Relaxed structures: La8As3Se5

In La8As3Se5, one Se atom in 10 (site 1 of 3) was replaced by Br, Te or I. All runs used one cell of 32 atoms, in which the atoms and the lattice relaxed.

La8As3Se5 (R-3m), relaxed in HSE06:
{"group": "R-3m", "cell": {"a": 8.646, "c": 21.242}, "sites": [["As", "9d", 0, 0.5, 0.5], ["La", "6c", 0, 0, 0.2468], ["La", "18h", 0.0052, 0.5026, 0.7525], ["Se", "3a", 0, 0, 0], ["Se", "3b", 0, 0, 0.5], ["Se", "9e", 0, 0.5, 0]]}

Br substituting for Se (site 1 of 3) in La8As3Se5 (R-3m), 1 in 10, relaxed in r2SCAN:
{"group": "R-3m", "cell": {"a": 8.686, "c": 42.635}, "sites": [["As", "18h", 0.0007, 0.5004, 0.7498], ["Br", "3a", 0, 0, 0], ["La", "6c", 0, 0, 0.1234], ["La", "6c", 0, 0, 0.3763], ["La", "18h", 0.0048, 0.5024, 0.1237], ["La", "18h", 0.0056, 0.5028, 0.3772], ["Se", "3b", 0, 0, 0.5], ["Se", "6c", 0, 0, 0.249], ["Se", "9d", 0, 0.5, 0.5], ["Se", "9e", 0, 0.5, 0]]}

Br substituting for Se (site 1 of 3) in La8As3Se5 (R-3m), 1 in 10, relaxed in PBEsol:
{"group": "R-3m", "cell": {"a": 8.57, "c": 41.915}, "sites": [["As", "18h", 0.0007, 0.5003, 0.7498], ["Br", "3a", 0, 0, 0], ["La", "6c", 0, 0, 0.1238], ["La", "6c", 0, 0, 0.3759], ["La", "18h", 0.0038, 0.5019, 0.1241], ["La", "18h", 0.0052, 0.5026, 0.3766], ["Se", "3b", 0, 0, 0.5], ["Se", "6c", 0, 0, 0.2492], ["Se", "9d", 0, 0.5, 0.5], ["Se", "9e", 0, 0.5, 0]]}

Br substituting for Se (site 1 of 3) in La8As3Se5 (R-3m), 1 in 10, relaxed in HSE06:
{"group": "R-3m", "cell": {"a": 8.649, "c": 42.491}, "sites": [["As", "18h", 0.0008, 0.5004, 0.7497], ["Br", "3a", 0, 0, 0], ["La", "6c", 0, 0, 0.1233], ["La", "6c", 0, 0, 0.3764], ["La", "18h", 0.0043, 0.5021, 0.1236], ["La", "18h", 0.008, 0.504, 0.3774], ["Se", "3b", 0, 0, 0.5], ["Se", "6c", 0, 0, 0.2487], ["Se", "9d", 0, 0.5, 0.5], ["Se", "9e", 0, 0.5, 0]]}

Te substituting for Se (site 1 of 3) in La8As3Se5 (R-3m), 1 in 10, relaxed in r2SCAN:
{"group": "R-3m", "cell": {"a": 8.707, "c": 42.912}, "sites": [["As", "18h", 0.0006, 0.5003, 0.2496], ["La", "6c", 0, 0, 0.1236], ["La", "6c", 0, 0, 0.3767], ["La", "18h", 0.005, 0.5025, 0.3778], ["La", "18h", 0.0056, 0.5028, 0.1242], ["Se", "3b", 0, 0, 0.5], ["Se", "6c", 0, 0, 0.248], ["Se", "9d", 0, 0.5, 0.5], ["Se", "9e", 0, 0.5, 0], ["Te", "3a", 0, 0, 0]]}

Te substituting for Se (site 1 of 3) in La8As3Se5 (R-3m), 1 in 10, relaxed in PBEsol:
{"group": "R-3m", "cell": {"a": 8.588, "c": 42.23}, "sites": [["As", "18h", 0.0005, 0.5003, 0.2497], ["La", "6c", 0, 0, 0.124], ["La", "6c", 0, 0, 0.3763], ["La", "18h", 0.0044, 0.5022, 0.1245], ["La", "18h", 0.0065, 0.5033, 0.3774], ["Se", "3b", 0, 0, 0.5], ["Se", "6c", 0, 0, 0.2479], ["Se", "9d", 0, 0.5, 0.5], ["Se", "9e", 0, 0.5, 0], ["Te", "3a", 0, 0, 0]]}

Te substituting for Se (site 1 of 3) in La8As3Se5 (R-3m), 1 in 10, relaxed in HSE06:
{"group": "R-3m", "cell": {"a": 8.667, "c": 42.773}, "sites": [["As", "18h", 0.0005, 0.5002, 0.2496], ["La", "6c", 0, 0, 0.1235], ["La", "6c", 0, 0, 0.3768], ["La", "18h", 0.0047, 0.5024, 0.3779], ["La", "18h", 0.0058, 0.5029, 0.1241], ["Se", "3b", 0, 0, 0.5], ["Se", "6c", 0, 0, 0.248], ["Se", "9d", 0, 0.5, 0.5], ["Se", "9e", 0, 0.5, 0], ["Te", "3a", 0, 0, 0]]}

I substituting for Se (site 1 of 3) in La8As3Se5 (R-3m), 1 in 10, relaxed in r2SCAN:
{"group": "R-3m", "cell": {"a": 8.708, "c": 42.864}, "sites": [["As", "18h", 0.0001, 0.5, 0.7501], ["I", "3a", 0, 0, 0], ["La", "6c", 0, 0, 0.1234], ["La", "6c", 0, 0, 0.3765], ["La", "18h", 0.0055, 0.5028, 0.124], ["La", "18h", 0.0127, 0.5064, 0.3784], ["Se", "3b", 0, 0, 0.5], ["Se", "6c", 0, 0, 0.2472], ["Se", "9d", 0, 0.5, 0.5], ["Se", "9e", 0, 0.5, 0]]}

I substituting for Se (site 1 of 3) in La8As3Se5 (R-3m), 1 in 10, relaxed in PBEsol:
{"group": "R-3m", "cell": {"a": 8.591, "c": 42.123}, "sites": [["As", "18h", 0.0001, 0.5001, 0.7501], ["I", "3a", 0, 0, 0], ["La", "6c", 0, 0, 0.1238], ["La", "6c", 0, 0, 0.3761], ["La", "18h", 0.0046, 0.5023, 0.1244], ["La", "18h", 0.0128, 0.5064, 0.3779], ["Se", "3b", 0, 0, 0.5], ["Se", "6c", 0, 0, 0.2473], ["Se", "9d", 0, 0.5, 0.5], ["Se", "9e", 0, 0.5, 0]]}

I substituting for Se (site 1 of 3) in La8As3Se5 (R-3m), 1 in 10, relaxed in HSE06:
{"group": "R-3m", "cell": {"a": 8.669, "c": 42.715}, "sites": [["As", "18h", 0.0002, 0.5001, 0.75], ["I", "3a", 0, 0, 0], ["La", "6c", 0, 0, 0.1233], ["La", "6c", 0, 0, 0.3766], ["La", "18h", 0.0049, 0.5024, 0.1238], ["La", "18h", 0.0147, 0.5074, 0.3786], ["Se", "3b", 0, 0, 0.5], ["Se", "6c", 0, 0, 0.247], ["Se", "9d", 0, 0.5, 0.5], ["Se", "9e", 0, 0.5, 0]]}
